Relaxed structures: InAs0.75Sb0.25/Al0.1875Ga0.8125Sb on GaSb(001)

Each layer is strained to the substrate's lattice, and an alloy is one quasirandom cell.

A superlattice of the two layers (Al4As18Ga20In24Sb30), relaxed in r2SCAN:
96
Lattice="8.6394 0 0 0 8.6394 0 0 0 37.2604" pbc="T T T"
In 0.083 4.287 0.692
In 4.232 4.32 0.746
In 4.338 0.002 0.839
In 8.624 0.033 0.797
As 2.142 0.025 2.314
As 2.134 4.291 2.319
As 6.502 0.034 2.38
Sb 6.5 4.301 2.354
In 2.083 6.481 3.789
In 2.153 2.153 3.888
In 6.483 2.087 4.045
In 6.59 6.569 3.952
As 0.055 2.147 5.498
As 4.262 2.144 5.491
As 0.075 6.493 5.491
Sb 4.278 6.489 5.483
In 0.103 0 7.035
In 0.089 4.319 7.018
In 4.211 0.084 7.117
In 4.225 4.228 7.098
As 2.135 0.013 8.693
Sb 6.496 0.012 8.694
As 2.137 4.308 8.689
Sb 6.496 4.306 8.695
In 2.148 2.149 10.226
In 2.158 6.492 10.21
In 6.489 2.159 10.437
In 6.474 6.48 10.417
As 0.065 2.141 11.835
As 4.255 2.142 11.842
As 0.06 6.5 11.838
As 4.253 6.5 11.841
In 0.11 4.308 13.307
In 4.2 4.322 13.331
In 0.033 0.016 13.388
In 4.287 0 13.413
As 6.496 0.027 14.898
Sb 6.488 4.305 14.908
As 2.145 0.017 14.96
As 2.141 4.298 14.959
In 2.08 6.478 16.438
In 2.154 2.156 16.518
In 6.578 6.579 16.485
In 6.484 2.075 16.565
As 0.012 2.147 18.091
As 4.309 2.135 18.084
As 0.02 6.494 18.095
Sb 4.315 6.496 18.092
Al 0.021 0.005 19.396
Ga 8.637 4.315 19.405
Ga 4.3 0.102 19.512
Ga 4.326 4.209 19.462
Sb 2.14 0.024 21.004
Sb 6.499 0.021 20.966
Sb 2.152 4.297 20.962
Sb 6.492 4.296 20.969
Ga 2.139 2.17 22.531
Ga 6.502 2.155 22.518
Ga 2.171 6.471 22.481
Ga 6.47 6.482 22.471
Sb 4.323 2.163 24.031
Sb 4.323 6.476 24.024
Sb 8.638 6.476 24.002
Sb 8.637 2.162 24.066
Ga 4.322 4.321 25.561
Al 8.638 4.335 25.573
Al 0 8.623 25.572
Ga 4.32 8.638 25.564
Sb 2.174 4.324 27.101
Sb 6.466 4.324 27.101
Sb 2.171 8.635 27.109
Sb 6.469 8.635 27.11
Ga 2.171 2.165 28.633
Ga 6.468 2.168 28.631
Ga 2.173 6.474 28.639
Ga 6.466 6.471 28.636
Sb 4.322 2.165 30.173
Sb 8.637 2.172 30.151
Sb 4.322 6.474 30.173
Sb 8.637 6.467 30.151
Ga 0.003 4.32 31.7
Ga 4.317 4.323 31.709
Ga 4.328 8.636 31.687
Al 8.627 8.638 31.684
Sb 2.162 4.325 33.243
Sb 6.478 4.324 33.234
Sb 2.169 8.633 33.195
Sb 6.467 8.634 33.238
Ga 2.181 2.132 34.735
Ga 6.463 2.162 34.761
Ga 2.162 6.507 34.76
Ga 6.476 6.477 34.782
Sb 0.013 2.13 36.227
Sb 4.311 2.137 36.29
Sb 0.009 6.508 36.287
Sb 4.309 6.504 36.296
